Relaxed surfaces of SnP4O12 (Pbcn)

Miller indices refer to the conventional cell with roughly a = 13.3 Å, b = 8.1 Å, c = 9.2 Å. A slab's termination, or an adsorbate's site, needn't be the most stable one. Unless it was free, the lattice is the bulk crystal's, which may come from another functional.

A (110) slab (144 O, 48 P and 12 Sn atoms), relaxed in r2SCAN:
204
Lattice="9.1758 0 0 0 15.3847 0 0 0 35.5691" pbc="T T F"
O 4.135 3.2 6.382
O 0.452 10.892 6.382
P 4.709 3.201 7.699
P 9.055 10.893 7.699
O 1.089 2.067 8.173
O 5.743 4.11 8.245
O 3.499 9.76 8.173
O 8.021 11.803 8.245
O 4.247 2.117 8.7
O 0.341 9.81 8.7
O 1.215 6.691 9.043
O 3.372 14.383 9.043
O 8.046 2.793 9.194
O 5.718 10.486 9.194
O 7.999 5.733 9.316
O 5.764 13.426 9.316
P 0.354 2.325 9.4
P 4.234 10.018 9.4
P 9.174 6.562 9.813
P 4.589 14.255 9.813
Sn 6.933 4.183 10.036
Sn 6.831 11.875 10.036
O 5.294 0.338 10.077
O 8.47 8.03 10.077
O 0.197 0.957 10.264
P 4.638 1.73 10.254
O 4.39 8.649 10.264
P 9.125 9.423 10.254
O 0.978 3.333 10.409
O 3.61 11.026 10.409
O 5.657 2.711 10.739
O 5.534 5.518 10.653
O 8.107 10.403 10.739
O 8.23 13.211 10.653
O 3.358 1.675 11.012
O 1.23 9.367 11.012
O 3.272 4.54 11.198
O 1.316 12.232 11.198
O 0.266 6.151 11.341
O 4.322 13.843 11.341
P 4.385 5.453 11.637
P 0.203 13.145 11.637
P 0.014 0.629 11.804
O 3.798 6.877 11.831
P 4.574 8.321 11.804
O 0.79 14.569 11.831
O 7.808 4.273 11.862
O 5.955 11.965 11.862
Sn 2.133 3.032 12.042
Sn 2.455 10.724 12.042
O 7.811 0.499 12.253
O 5.953 8.191 12.253
P 8.919 5.132 12.416
P 4.845 12.824 12.416
O 0.971 1.512 12.61
O 3.617 9.205 12.61
O 0.924 4.398 12.986
O 4.956 5.005 13.031
O 3.664 12.09 12.986
O 8.807 12.697 13.031
O 3.382 3.122 13.617
O 8.278 5.992 13.555
O 1.206 10.814 13.617
O 5.486 13.684 13.555
O 1.052 7.621 13.858
O 3.536 15.313 13.858
P 4.501 3.967 14.191
P 0.086 11.659 14.191
P 9.087 7.023 14.52
P 4.677 14.715 14.52
O 5.657 3.354 14.814
O 8.106 11.046 14.814
O 5.781 0.188 15.099
O 7.982 7.88 15.099
O 3.758 5.012 15.212
O 0.83 12.705 15.212
O 0.388 5.991 15.678
O 4.2 13.683 15.678
O 1.245 2.856 15.872
O 5.611 6.528 15.938
O 3.343 10.548 15.872
O 8.153 14.22 15.938
O 8.104 1.73 16.07
O 5.659 9.422 16.07
P 4.403 5.767 16.425
P 0.185 13.459 16.425
P 0.003 2.663 16.594
P 4.585 10.356 16.594
Sn 6.916 0.261 16.736
Sn 6.848 7.954 16.736
O 8.385 4.068 16.829
O 5.379 11.761 16.829
O 3.353 6.654 17.049
O 1.235 14.346 17.049
P 9.02 5.484 17.06
P 4.744 13.177 17.06
O 4.863 4.659 17.433
O 8.9 12.352 17.433
O 5.606 1.58 17.581
O 7.932 6.398 17.564
O 8.157 9.273 17.581
O 5.832 14.09 17.564
O 3.344 0.505 18.005
O 1.019 5.322 17.988
O 1.244 8.197 18.005
O 3.569 13.014 17.988
O 0.276 2.243 18.136
O 4.312 9.936 18.136
O 7.941 0.248 18.52
P 4.432 1.418 18.509
O 5.823 7.941 18.52
P 0.156 9.11 18.509
O 3.797 2.834 18.74
O 0.791 10.527 18.74
Sn 2.328 6.641 18.833
Sn 2.26 14.333 18.833
P 4.591 4.239 18.975
P 9.172 11.931 18.975
P 8.991 1.135 19.144
P 4.772 8.828 19.144
O 3.516 5.173 19.499
O 1.072 12.865 19.499
O 1.023 0.375 19.632
O 3.565 8.067 19.632
O 5.833 4.047 19.697
O 7.931 11.739 19.697
O 4.976 0.911 19.891
O 8.788 8.604 19.891
O 8.346 1.89 20.357
O 5.418 9.582 20.357
O 1.194 6.715 20.47
O 3.394 14.407 20.47
O 1.07 3.549 20.755
O 3.518 11.241 20.755
P 0.089 7.572 21.049
P 4.499 15.264 21.049
P 9.089 2.936 21.378
P 4.674 10.628 21.378
O 8.123 6.974 21.712
O 5.64 14.667 21.712
O 3.69 0.91 22.014
O 7.97 3.78 21.952
O 0.898 8.603 22.014
O 5.794 11.473 21.952
O 0.368 1.897 22.538
O 4.219 9.59 22.538
O 5.512 2.505 22.583
O 8.252 10.197 22.583
O 5.559 5.39 22.959
O 8.205 13.082 22.959
P 4.331 1.77 23.153
P 0.257 9.463 23.153
O 3.223 6.404 23.316
O 1.365 14.096 23.316
Sn 6.721 3.871 23.527
Sn 7.042 11.563 23.527
O 8.385 0.026 23.738
O 3.22 2.629 23.707
O 5.378 7.718 23.738
O 1.367 10.322 23.707
P 4.602 6.274 23.765
P 9.162 13.966 23.765
P 8.973 1.449 23.932
P 4.791 9.142 23.932
O 4.854 0.752 24.228
O 8.91 8.444 24.228
O 7.86 2.363 24.371
O 5.904 10.055 24.371
O 7.946 5.228 24.557
O 5.817 12.92 24.557
O 1.069 4.191 24.83
O 3.519 11.884 24.83
O 0.946 1.384 24.916
O 3.642 9.076 24.916
O 5.566 3.569 25.16
O 8.197 11.261 25.16
P 0.05 5.172 25.316
O 4.785 5.946 25.306
P 4.537 12.865 25.316
O 8.978 13.638 25.306
Sn 2.345 2.72 25.533
O 0.706 6.564 25.492
Sn 2.243 10.412 25.533
O 3.882 14.257 25.492
P 4.586 0.34 25.756
P 0.001 8.032 25.756
P 4.942 4.577 26.169
P 8.822 12.27 26.169
O 3.412 1.169 26.254
O 1.176 8.861 26.254
O 3.458 4.109 26.375
O 1.13 11.801 26.375
O 5.803 0.212 26.526
O 7.96 7.904 26.526
O 8.835 4.785 26.869
O 4.929 12.477 26.869
O 1.155 2.792 27.324
O 3.433 10.484 27.324
O 5.677 4.835 27.396
O 8.087 12.527 27.396
P 0.121 3.702 27.871
P 4.467 11.394 27.871
O 8.723 3.703 29.187
O 5.04 11.395 29.187

A (001) slab (96 O, 32 P and 8 Sn atoms), relaxed in r2SCAN:
136
Lattice="7.8873 0 0 0 13.209 0 0 0 34.951" pbc="T T F"
O 2.872 8.078 6.944
O 6.816 11.735 6.944
O 7.543 8.254 7.031
O 3.599 11.56 7.031
O 5.166 8.871 7.75
O 1.222 10.942 7.75
P 3.661 8.489 8.078
P 6.688 8.625 8.132
P 2.745 11.189 8.132
P 7.605 11.324 8.078
O 3.139 9.802 8.859
O 7.082 10.012 8.859
O 3.732 7.447 9.263
O 6.659 7.624 9.342
O 2.715 12.189 9.342
O 7.676 12.366 9.263
Sn 5.203 6.928 10.437
Sn 1.259 12.886 10.437
O 2.383 1.276 10.964
O 6.326 5.328 10.964
O 7.655 0.698 11.522
O 3.711 5.907 11.522
O 6.906 3.054 11.724
O 2.963 3.551 11.724
O 0.486 8.306 11.737
O 4.43 11.508 11.737
O 5.2 8.291 11.918
O 1.257 11.522 11.918
P 2.615 2.056 12.258
P 6.558 4.548 12.258
P 7.587 1.852 12.484
P 3.643 4.752 12.484
O 2.837 8.903 12.52
O 6.781 10.911 12.52
O 1.145 2.325 12.888
O 5.089 4.28 12.888
P 1.302 8.524 12.912
P 5.246 11.29 12.912
P 4.277 8.615 13.066
P 0.333 11.198 13.066
O 3.549 1.602 13.269
O 7.492 5.003 13.269
O 0.869 9.878 13.718
O 4.813 9.935 13.718
O 6.832 1.589 13.762
O 2.888 5.016 13.762
O 1.374 7.489 14.013
O 5.318 12.325 14.013
O 4.245 7.554 14.135
O 0.301 12.26 14.135
Sn 6.683 0.046 15.111
Sn 2.739 6.559 15.111
O 0.317 0.864 16.224
O 5.345 1.047 16.203
O 1.401 5.557 16.203
O 4.26 5.741 16.224
O 7.357 8.346 16.414
O 3.413 11.467 16.414
O 2.717 8.122 16.451
O 6.661 11.692 16.451
O 1.004 3.188 16.663
O 4.947 3.416 16.663
O 4.991 8.891 17.135
O 1.047 10.922 17.135
P 0.389 1.903 17.315
P 4.333 4.702 17.315
P 5.306 2.001 17.38
P 1.363 4.604 17.38
P 3.555 8.507 17.636
P 6.525 8.605 17.571
P 2.581 11.208 17.571
P 7.498 11.306 17.636
O 6.84 2.287 17.816
O 2.896 4.318 17.816
O 2.94 9.793 18.288
O 6.884 10.021 18.288
O 1.227 1.517 18.5
O 4.474 1.742 18.537
O 0.531 4.863 18.537
O 5.17 5.087 18.5
O 3.627 7.468 18.727
O 6.486 7.652 18.748
O 2.542 12.162 18.748
O 7.571 12.345 18.727
Sn 5.148 6.65 19.84
Sn 1.204 13.163 19.84
O 7.586 0.949 20.816
O 3.642 5.655 20.816
O 2.569 0.884 20.938
O 6.513 5.72 20.938
O 3.074 3.274 21.233
O 7.018 3.331 21.233
O 4.999 8.193 21.189
O 1.056 11.62 21.189
O 0.395 8.206 21.682
O 4.339 11.607 21.682
P 7.554 2.011 21.885
P 3.61 4.594 21.885
P 2.641 1.919 22.039
P 6.585 4.685 22.039
O 2.799 8.929 22.063
O 6.742 10.884 22.063
O 1.107 2.298 22.431
O 5.05 4.306 22.431
P 4.244 8.457 22.467
P 0.3 11.357 22.467
P 1.329 8.661 22.693
P 5.273 11.153 22.693
O 6.631 1.687 23.033
O 2.687 4.918 23.033
O 3.457 1.701 23.214
O 7.401 4.903 23.214
O 4.925 9.658 23.227
O 0.981 10.155 23.227
O 4.176 7.302 23.429
O 0.233 12.511 23.429
O 1.561 7.881 23.987
O 5.505 11.933 23.987
Sn 6.628 0.323 24.514
Sn 2.684 6.281 24.514
O 5.172 1.02 25.609
O 1.229 5.585 25.609
O 0.211 0.843 25.688
O 4.155 5.762 25.688
O 0.805 3.197 26.092
O 4.749 3.407 26.092
P 5.143 2.02 26.819
P 1.199 4.584 26.819
P 0.283 1.885 26.873
P 4.226 4.72 26.873
O 6.665 2.267 27.201
O 2.721 4.338 27.201
O 4.288 1.649 27.92
O 0.345 4.955 27.92
O 1.071 1.474 28.007
O 5.015 5.131 28.007

A (101) slab (96 O, 32 P and 8 Sn atoms), relaxed in r2SCAN:
136
Lattice="7.8873 0 0 0 16.0833 0 0 0 30.3649" pbc="T T F"
O 4.207 11.123 7.046
O 3.562 3.417 7.534
O 6.7 3.507 7.55
O 3.112 12.998 8.33
O 1.182 3.281 8.433
P 3.828 11.544 8.375
O 6.854 12.799 8.372
P 2.682 3.737 8.631
P 7.585 3.852 8.636
O 7.745 5.344 9.008
O 2.7 10.599 9.037
O 7.048 10.357 9.121
O 2.661 5.171 9.2
O 3.124 0.353 9.314
O 2.528 8.107 9.495
O 4.886 11.636 9.524
P 6.531 11.945 9.507
O 7.669 0.701 9.578
O 5.266 1.582 9.622
O 7.691 7.962 9.568
Sn 2.986 14.482 9.55
Sn 1.287 6.542 9.692
O 3.057 2.792 9.962
O 7.162 3.172 10.057
P 3.821 1.461 10.166
P 7.545 9.352 10.179
P 2.596 9.497 10.196
P 6.792 1.635 10.26
O 1.086 9.799 10.693
O 1.472 14.17 10.747
O 6.894 12.164 10.917
O 4.445 14.32 10.883
O 3.54 9.664 11.283
O 6.604 9.354 11.355
O 3.797 1.13 11.645
O 4.329 5.811 11.647
O 1.16 6.034 11.629
O 6.584 1.478 11.762
P 1.339 14.166 12.283
P 4.34 14.22 12.403
O 6.718 5.795 12.494
O 1.164 12.608 12.617
P 5.177 6.289 12.721
P 0.262 6.354 12.806
O 4.725 12.77 12.766
O 2.845 14.43 12.837
O 0.394 15.044 12.933
O 5.226 7.74 13.115
O 0.225 7.811 13.141
O 5.194 15.217 13.12
Sn 5.236 1.188 13.177
O 0.485 3.178 13.344
Sn 6.585 9.179 13.343
O 5.061 3.186 13.463
O 0.283 10.473 13.589
O 2.792 4.163 13.694
O 5.328 10.655 13.83
P 0.422 11.948 13.84
O 6.908 12.632 13.948
O 0.808 5.601 14.064
O 4.846 5.551 14.14
P 5.376 12.141 14.117
P 1.261 4.043 14.208
P 4.231 4.12 14.306
O 3.698 1.04 14.581
O 6.572 1.03 14.662
O 1.249 12.293 15.045
O 3.114 8.236 15.057
O 6.638 8.647 15.32
O 4.773 12.703 15.308
O 1.315 3.827 15.703
O 4.19 3.816 15.784
P 3.656 0.736 16.059
P 6.626 0.813 16.157
P 2.511 8.798 16.248
O 3.041 15.389 16.225
O 7.079 15.338 16.301
O 0.98 8.307 16.417
P 7.465 8.992 16.525
O 2.559 10.284 16.535
O 5.096 0.693 16.671
O 7.604 10.466 16.776
O 2.827 1.67 16.902
O 7.403 1.678 17.021
Sn 1.303 11.761 17.022
Sn 2.651 3.668 17.188
O 2.693 5.723 17.245
O 7.662 13.128 17.223
O 2.661 13.2 17.25
O 7.493 5.896 17.432
O 5.042 6.509 17.528
O 3.162 8.17 17.599
P 7.625 14.586 17.559
P 2.71 14.651 17.644
O 6.724 8.332 17.748
O 1.169 15.145 17.871
P 3.548 6.719 17.962
P 6.548 6.773 18.082
O 1.303 3.379 18.603
O 4.09 3.726 18.72
O 6.727 14.906 18.736
O 3.559 15.129 18.718
O 1.284 11.586 19.01
O 4.347 11.276 19.082
O 0.993 8.776 19.448
O 3.443 6.62 19.482
O 6.416 6.77 19.618
O 6.801 11.14 19.672
P 1.095 3.221 20.105
P 4.067 3.395 20.199
P 5.292 11.442 20.169
P 0.342 11.588 20.186
O 0.725 1.684 20.308
O 4.83 2.065 20.403
O 2.622 3.274 20.743
Sn 6.6 14.398 20.673
O 0.219 4.155 20.787
Sn 4.901 6.458 20.815
O 3.001 9.304 20.841
O 0.197 12.978 20.797
P 1.356 8.995 20.858
O 5.359 12.833 20.87
O 4.764 4.503 21.051
O 0.839 10.583 21.244
O 5.226 15.768 21.165
O 5.187 10.34 21.327
O 0.143 15.595 21.357
P 0.303 1.005 21.729
P 5.205 1.12 21.734
O 6.705 1.576 21.932
O 4.776 7.941 22.035
O 1.033 8.141 21.993
P 4.06 9.395 21.99
O 1.187 1.349 22.815
O 4.325 1.439 22.831
O 3.68 9.817 23.319

A (102) slab (144 O, 48 P and 12 Sn atoms), relaxed in r2SCAN with the first 82 atoms held:
204
Lattice="7.8873 0 0 0 27.9661 0 0 0 28.2991" pbc="T T F"
O 3.442 0.94 11.474
O 6.687 1.18 11.546
O 4.445 14.924 11.474
O 1.2 15.163 11.546
O 6.789 5.311 11.569
O 1.098 19.294 11.569
Sn 5.223 10.002 11.983
Sn 2.664 23.985 11.983
O 1.098 0.711 12.396
O 1.2 4.841 12.419
O 6.789 14.694 12.396
O 6.687 18.824 12.419
O 4.445 5.081 12.491
O 0.501 12.064 12.467
O 3.442 19.064 12.491
O 7.386 26.047 12.467
P 2.635 1.15 12.659
O 5.144 11.92 12.672
P 5.252 15.133 12.659
O 2.743 25.904 12.672
P 7.554 1.225 12.777
P 0.334 15.208 12.777
O 2.846 12.816 13.048
O 5.042 26.799 13.048
O 3.685 9.509 13.275
O 4.203 23.492 13.275
O 2.601 2.495 13.354
O 7.628 2.575 13.441
O 6.545 9.5 13.393
O 5.286 16.478 13.354
O 0.259 16.558 13.441
O 1.343 23.483 13.393
P 1.308 12.635 13.527
P 6.579 26.618 13.527
P 4.277 12.648 13.666
P 3.61 26.631 13.666
O 6.968 0.208 13.818
O 0.919 14.191 13.818
O 3.024 0.108 13.853
O 4.863 14.092 13.853
Sn 1.279 3.763 14.15
Sn 6.608 17.746 14.15
O 3.024 7.418 14.446
O 4.863 21.401 14.446
O 6.968 7.318 14.481
O 0.919 21.301 14.481
P 3.61 8.861 14.633
P 4.277 22.844 14.633
P 6.579 8.875 14.772
P 1.308 22.858 14.772
O 2.601 5.032 14.945
O 7.628 4.952 14.858
O 1.343 12.01 14.906
O 0.259 18.935 14.858
O 5.286 19.015 14.945
O 6.545 25.993 14.906
O 4.203 12.001 15.024
O 3.685 25.984 15.024
O 5.042 8.694 15.251
O 2.846 22.677 15.251
P 7.554 6.302 15.523
P 0.334 20.285 15.523
P 2.635 6.377 15.64
O 2.743 9.589 15.627
P 5.252 20.36 15.64
O 5.144 23.572 15.627
O 4.445 2.446 15.808
O 7.386 9.446 15.832
O 3.442 16.429 15.808
O 0.501 23.429 15.832
O 1.2 2.686 15.88
O 1.098 6.816 15.903
O 6.687 16.669 15.88
O 6.789 20.799 15.903
Sn 2.664 11.507 16.316
Sn 5.223 25.491 16.316
O 6.789 2.216 16.73
O 1.098 16.199 16.73
O 6.687 6.346 16.753
O 3.442 6.586 16.825
O 1.2 20.329 16.753
O 4.445 20.569 16.825
O 6.805 13.683 7.132
O 1.083 27.667 7.132
O 3.576 13.634 7.154
O 4.311 27.617 7.154
O 1.236 13.306 8.085
O 6.651 27.289 8.085
O 2.826 10.613 8.285
O 7.49 10.623 8.265
P 2.737 13.766 8.34
P 7.63 13.787 8.333
O 0.397 24.607 8.265
O 5.062 24.596 8.285
P 5.15 27.749 8.34
P 0.258 27.77 8.333
O 4.516 8.137 8.848
O 5.163 11.491 8.775
O 3.371 22.12 8.848
O 2.724 25.474 8.775
O 0.174 1.207 8.986
O 5.214 1.199 8.965
O 2.673 15.182 8.965
O 7.713 15.19 8.986
O 0.986 8.287 9.286
P 3.68 11.262 9.3
P 6.656 11.284 9.287
O 6.901 22.27 9.286
P 4.207 25.245 9.3
P 1.232 25.267 9.287
O 3.18 12.783 9.539
O 7.138 12.812 9.518
O 0.749 26.795 9.518
O 4.708 26.766 9.539
Sn 6.615 2.242 9.896
Sn 1.272 16.225 9.896
O 4.888 5.964 10.103
O 2.999 19.948 10.103
O 0.927 5.909 10.187
P 4.399 7.489 10.151
O 6.961 19.892 10.187
P 3.488 21.472 10.151
O 0.244 3.537 10.416
O 7.643 17.52 10.416
O 5.289 3.603 10.506
P 1.329 7.497 10.491
O 2.598 17.586 10.506
P 6.558 21.48 10.491
O 2.896 7.321 10.653
O 3.748 10.614 10.675
O 6.607 10.632 10.656
O 4.991 21.304 10.653
O 1.28 24.615 10.656
O 4.139 24.597 10.675
P 0.344 4.859 11.171
P 7.544 18.843 11.171
P 5.241 4.941 11.277
O 5.153 8.086 11.341
P 2.646 18.924 11.277
O 2.734 22.069 11.341
O 0.739 7.87 11.798
O 7.148 21.854 11.798
O 7.192 13.777 16.142
O 0.695 27.76 16.142
P 5.238 2.574 17.022
P 2.649 16.557 17.022
P 0.346 2.639 17.124
P 7.541 16.622 17.124
O 2.915 0.259 17.218
O 2.68 13.319 17.182
O 4.973 14.243 17.218
O 5.207 27.302 17.182
P 1.349 0.013 17.422
P 6.538 13.996 17.422
O 1.26 10.852 17.636
O 6.628 24.835 17.636
O 4.095 10.808 17.652
O 3.793 24.791 17.652
O 5.293 3.901 17.811
O 2.594 17.884 17.811
O 0.253 3.927 17.942
O 7.634 17.91 17.942
O 0.914 1.508 18.041
O 6.973 15.491 18.041
P 4.222 0.063 18.102
P 3.665 14.046 18.102
O 4.843 1.542 18.184
O 3.045 15.525 18.184
Sn 6.619 5.27 18.398
Sn 1.268 19.253 18.398
O 6.759 13.051 18.568
O 1.128 27.034 18.568
O 4.427 8.618 18.848
O 0.803 8.701 18.841
O 3.461 22.601 18.848
O 7.085 22.684 18.841
P 1.166 10.239 19.007
P 4.102 10.16 19.014
P 3.785 24.143 19.014
P 6.721 24.222 19.007
O 0.165 6.315 19.319
O 5.173 6.254 19.338
O 2.714 20.237 19.338
O 7.722 20.298 19.319
O 3.946 13.521 19.439
O 3.942 27.504 19.439
O 2.641 10.222 19.644
O 5.247 24.205 19.644
P 0.19 7.716 19.991
P 5.083 7.654 19.995
O 6.57 8.236 19.977
O 5.07 10.751 19.984
O 0.238 10.906 19.96
P 2.804 21.637 19.995
P 7.698 21.699 19.991
O 1.317 22.219 19.977
O 2.818 24.734 19.984
O 7.65 24.889 19.96
Sn 6.447 12.276 20.488
Sn 1.44 26.259 20.488
O 0.869 7.836 21.261
O 4.401 7.753 21.266
O 3.486 21.736 21.266
O 7.019 21.819 21.261

A (102) slab (144 O, 48 P and 12 Sn atoms), relaxed in r2SCAN with the first 82 atoms held:
204
Lattice="7.8873 0 0 0 27.9661 0 0 0 28.2991" pbc="T T F"
O 3.442 0.94 11.474
O 6.687 1.18 11.546
O 4.445 14.924 11.474
O 1.2 15.163 11.546
O 6.789 5.311 11.569
O 1.098 19.294 11.569
Sn 5.223 10.002 11.983
Sn 2.664 23.985 11.983
O 1.098 0.711 12.396
O 1.2 4.841 12.419
O 6.789 14.694 12.396
O 6.687 18.824 12.419
O 4.445 5.081 12.491
O 0.501 12.064 12.467
O 3.442 19.064 12.491
O 7.386 26.047 12.467
P 2.635 1.15 12.659
O 5.144 11.92 12.672
P 5.252 15.133 12.659
O 2.743 25.904 12.672
P 7.554 1.225 12.777
P 0.334 15.208 12.777
O 2.846 12.816 13.048
O 5.042 26.799 13.048
O 3.685 9.509 13.275
O 4.203 23.492 13.275
O 2.601 2.495 13.354
O 7.628 2.575 13.441
O 6.545 9.5 13.393
O 5.286 16.478 13.354
O 0.259 16.558 13.441
O 1.343 23.483 13.393
P 1.308 12.635 13.527
P 6.579 26.618 13.527
P 4.277 12.648 13.666
P 3.61 26.631 13.666
O 6.968 0.208 13.818
O 0.919 14.191 13.818
O 3.024 0.108 13.853
O 4.863 14.092 13.853
Sn 1.279 3.763 14.15
Sn 6.608 17.746 14.15
O 3.024 7.418 14.446
O 4.863 21.401 14.446
O 6.968 7.318 14.481
O 0.919 21.301 14.481
P 3.61 8.861 14.633
P 4.277 22.844 14.633
P 6.579 8.875 14.772
P 1.308 22.858 14.772
O 2.601 5.032 14.945
O 7.628 4.952 14.858
O 1.343 12.01 14.906
O 0.259 18.935 14.858
O 5.286 19.015 14.945
O 6.545 25.993 14.906
O 4.203 12.001 15.024
O 3.685 25.984 15.024
O 5.042 8.694 15.251
O 2.846 22.677 15.251
P 7.554 6.302 15.523
P 0.334 20.285 15.523
P 2.635 6.377 15.64
O 2.743 9.589 15.627
P 5.252 20.36 15.64
O 5.144 23.572 15.627
O 4.445 2.446 15.808
O 7.386 9.446 15.832
O 3.442 16.429 15.808
O 0.501 23.429 15.832
O 1.2 2.686 15.88
O 1.098 6.816 15.903
O 6.687 16.669 15.88
O 6.789 20.799 15.903
Sn 2.664 11.507 16.316
Sn 5.223 25.491 16.316
O 6.789 2.216 16.73
O 1.098 16.199 16.73
O 6.687 6.346 16.753
O 3.442 6.586 16.825
O 1.2 20.329 16.753
O 4.445 20.569 16.825
O 6.751 13.726 7.145
O 1.137 27.709 7.145
O 3.539 13.612 7.158
O 4.348 27.595 7.158
O 1.19 13.32 8.073
O 6.697 27.304 8.073
O 7.428 10.675 8.215
O 0.459 24.658 8.215
O 2.794 10.589 8.309
P 2.695 13.759 8.339
P 7.589 13.81 8.339
O 5.093 24.572 8.309
P 5.193 27.742 8.339
P 0.299 27.793 8.339
O 4.488 8.132 8.849
O 5.116 11.518 8.786
O 3.399 22.115 8.849
O 2.772 25.501 8.786
O 0.198 1.224 8.999
O 5.237 1.194 8.959
O 2.65 15.177 8.959
O 7.689 15.207 8.999
P 3.641 11.259 9.318
P 6.616 11.304 9.272
P 4.246 25.242 9.318
P 1.271 25.287 9.272
O 0.961 8.339 9.406
O 6.927 22.322 9.406
O 3.116 12.774 9.545
O 7.102 12.83 9.521
O 0.786 26.813 9.521
O 4.771 26.757 9.545
Sn 6.624 2.249 9.897
Sn 1.263 16.232 9.897
O 4.893 5.966 10.103
O 2.994 19.949 10.103
O 0.925 5.928 10.201
P 4.398 7.489 10.155
O 6.962 19.911 10.201
P 3.49 21.472 10.155
O 0.249 3.548 10.409
O 7.638 17.531 10.409
O 5.29 3.602 10.508
O 2.597 17.585 10.508
P 1.341 7.501 10.563
O 6.587 10.636 10.634
P 6.547 21.484 10.563
O 1.301 24.619 10.634
O 2.908 7.309 10.689
O 3.727 10.622 10.695
O 4.979 21.292 10.689
O 4.16 24.605 10.695
P 0.344 4.866 11.172
P 7.543 18.849 11.172
P 5.241 4.942 11.277
O 5.17 8.092 11.332
P 2.646 18.925 11.277
O 2.718 22.075 11.332
O 0.786 7.821 11.901
O 7.102 21.804 11.901
O 7.193 13.775 16.144
O 0.694 27.758 16.144
P 5.238 2.574 17.021
P 2.649 16.557 17.021
P 0.346 2.64 17.124
P 7.541 16.623 17.124
O 2.914 0.258 17.219
O 2.68 13.318 17.184
O 4.973 14.242 17.219
O 5.207 27.301 17.184
P 1.349 0.014 17.423
P 6.538 13.997 17.423
O 1.259 10.853 17.637
O 6.628 24.836 17.637
O 4.094 10.808 17.654
O 3.794 24.791 17.654
O 5.293 3.9 17.812
O 2.594 17.883 17.812
O 0.253 3.927 17.943
O 7.634 17.91 17.943
O 0.914 1.508 18.041
O 6.974 15.491 18.041
P 4.222 0.063 18.103
P 3.665 14.046 18.103
O 4.842 1.542 18.185
O 3.045 15.525 18.185
Sn 6.619 5.27 18.396
Sn 1.269 19.253 18.396
O 6.761 13.051 18.569
O 1.126 27.034 18.569
O 0.801 8.7 18.841
O 7.086 22.684 18.841
O 4.425 8.618 18.851
O 3.463 22.601 18.851
P 1.165 10.239 19.007
P 4.101 10.159 19.016
P 3.787 24.142 19.016
P 6.722 24.222 19.007
O 0.164 6.314 19.32
O 5.173 6.253 19.338
O 2.714 20.236 19.338
O 7.724 20.297 19.32
O 3.947 13.522 19.441
O 3.94 27.505 19.441
O 2.639 10.222 19.646
O 5.249 24.205 19.646
P 0.189 7.716 19.99
P 5.083 7.653 19.996
O 6.569 8.236 19.978
O 5.067 10.75 19.987
O 0.235 10.904 19.96
P 2.804 21.636 19.996
P 7.699 21.699 19.99
O 1.318 22.219 19.978
O 2.82 24.734 19.987
O 7.652 24.887 19.96
Sn 6.446 12.275 20.487
Sn 1.441 26.258 20.487
O 0.869 7.836 21.261
O 4.402 7.75 21.267
O 3.486 21.733 21.267
O 7.019 21.819 21.261
